Relaxed structures: Pmc21 ScAlN2(010) [wurtzite (10-10)] on Fd-3m Si(111)

4 cells of ScAlN2(010) on 5 of Si(111), with [100] along [1-21]; the film is strained by +0.1% and −2.7% in the plane and +1.4% along its normal. The learned potential PET-MAD placed the film on the substrate, for up to three pairs of terminations. DFT then relaxed up to 6 Å on each side of the interface, with the rest of the substrate held and the rest of the film rigid, and the same atoms of each slab alone.

The interface (32 Al, 5 H, 64 N, 32 Sc and 80 Si atoms), relaxed in r2SCAN+rVV10:
213
Lattice="0 6.6516 0 -9.6007 -3.3258 0 0 0 61.44" pbc="T T F"
H -9.589 -3.32 6.719
H -7.669 0.006 6.719
H -3.829 0.006 6.719
H -5.749 3.332 6.719
H -1.909 3.332 6.719
Si -9.592 -3.322 8.213
Si -7.672 0.004 8.213
Si -3.832 0.004 8.213
Si -5.752 3.33 8.213
Si -1.911 3.33 8.213
Si -7.673 -2.215 8.969
Si -9.593 1.111 8.969
Si -5.753 1.111 8.969
Si -1.913 1.111 8.969
Si -3.833 4.437 8.969
Si -7.671 -2.214 11.318
Si -9.591 1.112 11.318
Si -5.751 1.112 11.318
Si -1.911 1.112 11.318
Si -3.831 4.438 11.318
Si -9.591 -1.106 12.098
Si -5.751 -1.106 12.098
Si -7.671 2.22 12.098
Si -3.831 2.22 12.098
Si -1.911 5.546 12.098
Si -5.76 -1.109 14.444
Si -7.681 2.217 14.444
Si -3.84 2.217 14.444
Si 0 2.217 14.444
Si -1.92 5.543 14.444
Si -7.681 0 15.228
Si -3.84 0 15.228
Si 0 0 15.228
Si -5.76 3.326 15.228
Si -1.92 3.326 15.228
Si -7.681 0 17.58
Si -3.84 0 17.58
Si 0 0 17.58
Si -5.76 3.326 17.58
Si -1.92 3.326 17.58
Si -7.681 -2.217 18.364
Si -5.76 1.109 18.364
Si -1.92 1.109 18.364
Si -3.84 4.434 18.364
Si 0 4.434 18.364
Si -7.681 -2.217 20.716
Si -5.76 1.109 20.716
Si -1.92 1.109 20.716
Si -3.84 4.434 20.716
Si 0 4.434 20.716
Si -5.76 -1.109 21.5
Si -7.681 2.217 21.5
Si -3.84 2.217 21.5
Si 0 2.217 21.5
Si -1.92 5.543 21.5
Si -5.76 -1.109 23.851
Si -7.681 2.217 23.851
Si -3.84 2.217 23.851
Si 0 2.217 23.851
Si -1.92 5.543 23.851
Si -7.681 0 24.635
Si -3.84 0 24.635
Si 0 0 24.635
Si -5.76 3.326 24.635
Si -1.92 3.326 24.635
Si -7.62 -0.013 26.979
Si -0.068 -0.011 26.983
Si -5.791 3.275 26.968
Si -1.904 3.279 26.966
Si -3.848 0.025 27.081
Si -7.731 -2.254 27.65
Si -9.557 1.069 27.642
Si -3.849 4.387 27.625
Si -1.912 1.133 27.946
Si -5.781 1.127 27.953
Si -3.839 4.314 29.901
Si -0.034 4.385 29.945
Si -7.651 -2.248 29.952
Si -5.912 1.114 30.408
Si -1.829 1.124 30.392
Si -1.956 5.372 30.621
Si -5.704 -1.3 30.669
Si -8.15 2.414 31.047
Si -9.149 -0.908 31.076
Si -3.869 2.309 31.101
N -8.662 -0.627 32.807
N -8.479 2.687 32.807
Sc -6.205 2.801 32.847
N -3.836 2.717 32.906
Sc -1.626 2.789 32.852
Sc -6.258 -0.551 33.05
Sc -1.879 -0.553 33.07
N -3.908 -0.539 33.256
Al -8.942 -2.289 33.832
Al -8.957 1.085 33.832
Al -4.162 1.109 34.028
N -1.213 1.158 34.028
Al -4.153 4.429 33.972
N -1.228 4.402 34.042
N -6.033 1.219 34.087
N -6.035 4.373 34.096
N -8.454 -2.262 35.647
N -8.454 1.073 35.644
N -3.605 4.372 35.743
Al -6.571 -2.261 35.85
Al -6.575 1.11 35.84
N -3.595 1.123 35.78
Al -1.709 1.112 35.835
Al -1.718 4.388 35.841
Sc -8.82 -0.589 36.803
N -6.22 -0.575 36.762
Sc -4.024 -0.582 36.818
Sc -8.842 2.735 36.807
N -6.237 2.748 36.8
N -1.359 2.75 36.793
N -1.395 6.074 36.764
Sc -4.058 2.753 36.865
Sc -6.436 -0.586 38.912
Sc -6.436 2.74 38.912
Sc -1.636 2.74 38.912
Sc -1.636 6.066 38.912
N -8.607 -0.583 38.963
N -3.807 -0.583 38.963
N -8.607 2.743 38.963
N -3.807 2.743 38.963
Al -8.945 -2.25 39.911
Al -8.945 1.075 39.911
Al -4.144 1.075 39.911
Al -4.144 4.401 39.911
N -6.028 1.076 40.028
N -1.228 1.076 40.028
N -6.028 4.402 40.028
N -1.228 4.402 40.028
N -8.43 -2.247 41.701
N -8.43 1.078 41.701
N -3.629 1.078 41.701
N -3.629 4.404 41.701
Al -6.544 -2.25 41.819
Al -6.544 1.076 41.819
Al -1.743 1.076 41.819
Al -1.743 4.402 41.819
Sc -8.835 -0.585 42.819
N -6.208 -0.581 42.768
Sc -4.035 -0.585 42.819
Sc -8.835 2.741 42.819
N -6.208 2.745 42.768
Sc -4.035 2.741 42.819
N -1.408 2.745 42.768
N -1.408 6.07 42.768
Sc -6.436 -0.586 44.912
Sc -6.436 2.74 44.912
Sc -1.636 2.74 44.912
Sc -1.636 6.066 44.912
N -8.607 -0.583 44.962
N -3.807 -0.583 44.962
N -8.607 2.743 44.962
N -3.807 2.743 44.962
Al -8.945 -2.25 45.91
Al -8.945 1.075 45.91
Al -4.144 1.075 45.91
Al -4.144 4.401 45.91
N -6.028 1.076 46.028
N -1.228 1.076 46.028
N -6.028 4.402 46.028
N -1.228 4.402 46.028
N -8.43 -2.247 47.7
N -8.43 1.078 47.7
N -3.629 1.078 47.7
N -3.629 4.404 47.7
Al -6.544 -2.25 47.819
Al -6.544 1.076 47.819
Al -1.743 1.076 47.819
Al -1.743 4.402 47.819
Sc -8.835 -0.585 48.818
N -6.208 -0.581 48.768
Sc -4.035 -0.585 48.818
Sc -8.835 2.741 48.818
N -6.208 2.745 48.768
Sc -4.035 2.741 48.818
N -1.408 2.745 48.768
N -1.408 6.07 48.768
Sc -6.433 -0.582 50.905
Sc -6.433 2.744 50.905
Sc -1.632 2.744 50.905
Sc -1.632 6.07 50.905
N -8.61 -0.581 50.953
N -3.809 -0.581 50.953
N -8.61 2.744 50.953
N -3.809 2.745 50.953
Al -8.948 -2.244 51.882
Al -8.948 1.082 51.882
Al -4.148 1.082 51.882
Al -4.148 4.407 51.882
N -6.03 1.081 52.003
N -1.229 1.081 52.003
N -6.03 4.406 52.003
N -1.229 4.406 52.003
N -8.424 -2.247 53.685
N -8.424 1.079 53.685
N -3.623 1.079 53.685
N -3.623 4.405 53.685
Al -6.497 -2.247 53.835
Al -6.497 1.079 53.835
Al -1.697 1.079 53.835
Al -1.697 4.405 53.835
Sc -8.859 -0.584 54.73
N -6.139 -0.585 54.705
Sc -4.059 -0.584 54.73
Sc -8.859 2.742 54.73
N -6.139 2.741 54.705
Sc -4.059 2.742 54.73
N -1.339 2.741 54.705
N -1.339 6.067 54.705

The strained slab of Pmc21 ScAlN2(010) [wurtzite (10-10)] alone (32 Al, 64 N and 32 Sc atoms), relaxed in r2SCAN+rVV10:
128
Lattice="0 6.6516 0 -9.6007 -3.3258 0 0 0 35.84" pbc="T T F"
Sc -6.474 -0.623 7.048
Sc -6.474 2.702 7.049
Sc -1.673 2.702 7.048
Sc -1.673 6.028 7.049
N -8.542 -0.623 7.085
N -3.742 -0.623 7.085
N -8.543 2.702 7.085
N -3.742 2.702 7.085
Al -8.914 -2.286 7.949
Al -8.914 1.039 7.949
Al -4.114 1.039 7.949
Al -4.114 4.365 7.949
N -6.039 1.039 8.095
N -1.238 1.04 8.095
N -6.039 4.365 8.095
N -1.238 4.365 8.095
N -8.443 -2.286 9.776
N -8.443 1.04 9.776
N -3.642 1.04 9.776
N -3.642 4.365 9.776
Al -6.563 1.04 9.902
Al -1.763 1.04 9.902
Al -6.563 4.365 9.902
Al -1.763 4.365 9.902
N -6.216 -0.623 10.829
N -6.216 2.703 10.829
N -1.415 2.703 10.829
N -1.415 6.028 10.829
Sc -8.848 -0.623 10.876
Sc -4.048 -0.623 10.876
Sc -8.848 2.703 10.876
Sc -4.048 2.703 10.876
N -8.618 -0.626 13.018
Sc -6.448 -0.628 12.967
N -3.818 -0.626 13.018
N -8.618 2.7 13.018
Sc -6.448 2.698 12.967
N -3.818 2.7 13.018
Sc -1.647 2.698 12.967
Sc -1.647 6.024 12.967
Al -8.956 -2.293 13.966
Al -8.956 1.033 13.966
Al -4.155 1.033 13.966
Al -4.155 4.359 13.966
N -6.039 1.034 14.083
N -1.239 1.034 14.083
N -6.039 4.36 14.083
N -1.239 4.36 14.083
N -8.441 -2.29 15.756
N -8.441 1.036 15.756
N -3.64 1.036 15.756
N -3.64 4.362 15.756
Al -6.555 1.033 15.874
Al -1.755 1.034 15.874
Al -6.555 4.359 15.874
Al -1.755 4.359 15.874
N -6.22 -0.624 16.823
N -6.22 2.702 16.823
N -1.419 2.702 16.823
N -1.419 6.028 16.823
Sc -8.846 -0.627 16.873
Sc -4.046 -0.627 16.873
Sc -8.846 2.699 16.873
Sc -4.046 2.699 16.873
N -8.618 -0.626 19.017
Sc -6.448 -0.628 18.966
N -3.818 -0.626 19.017
N -8.618 2.7 19.017
Sc -6.448 2.698 18.966
N -3.818 2.7 19.017
Sc -1.647 2.698 18.966
Sc -1.647 6.024 18.966
Al -8.956 -2.293 19.965
Al -8.956 1.033 19.965
Al -4.155 1.033 19.965
Al -4.155 4.359 19.965
N -6.039 1.034 20.083
N -1.239 1.034 20.083
N -6.039 4.36 20.083
N -1.239 4.36 20.083
N -8.441 -2.29 21.756
N -8.441 1.036 21.756
N -3.64 1.036 21.756
N -3.64 4.362 21.756
Al -6.555 1.033 21.874
Al -1.755 1.034 21.874
Al -6.555 4.359 21.874
Al -1.755 4.359 21.874
N -6.22 -0.624 22.823
N -6.22 2.702 22.823
N -1.419 2.702 22.823
N -1.419 6.028 22.823
Sc -8.846 -0.627 22.873
Sc -4.046 -0.627 22.873
Sc -8.846 2.699 22.873
Sc -4.046 2.699 22.873
N -8.621 -0.624 25.007
Sc -6.444 -0.624 24.96
N -3.821 -0.624 25.007
N -8.621 2.702 25.007
Sc -6.444 2.702 24.96
N -3.821 2.702 25.007
Sc -1.644 2.702 24.96
Sc -1.644 6.027 24.96
Al -8.96 -2.287 25.936
Al -8.96 1.039 25.936
Al -4.159 1.039 25.936
Al -4.159 4.365 25.936
N -6.041 1.038 26.058
N -1.241 1.038 26.058
N -6.041 4.364 26.058
N -1.241 4.364 26.058
N -8.435 -2.289 27.74
N -8.435 1.037 27.74
N -3.635 1.036 27.74
N -3.635 4.362 27.74
Al -6.508 1.036 27.89
Al -1.708 1.036 27.89
Al -6.508 4.362 27.89
Al -1.708 4.362 27.89
Sc -8.87 -0.626 28.785
N -6.15 -0.627 28.76
Sc -4.07 -0.626 28.785
Sc -8.87 2.7 28.785
N -6.15 2.699 28.76
Sc -4.07 2.7 28.785
N -1.35 2.699 28.76
N -1.35 6.024 28.76
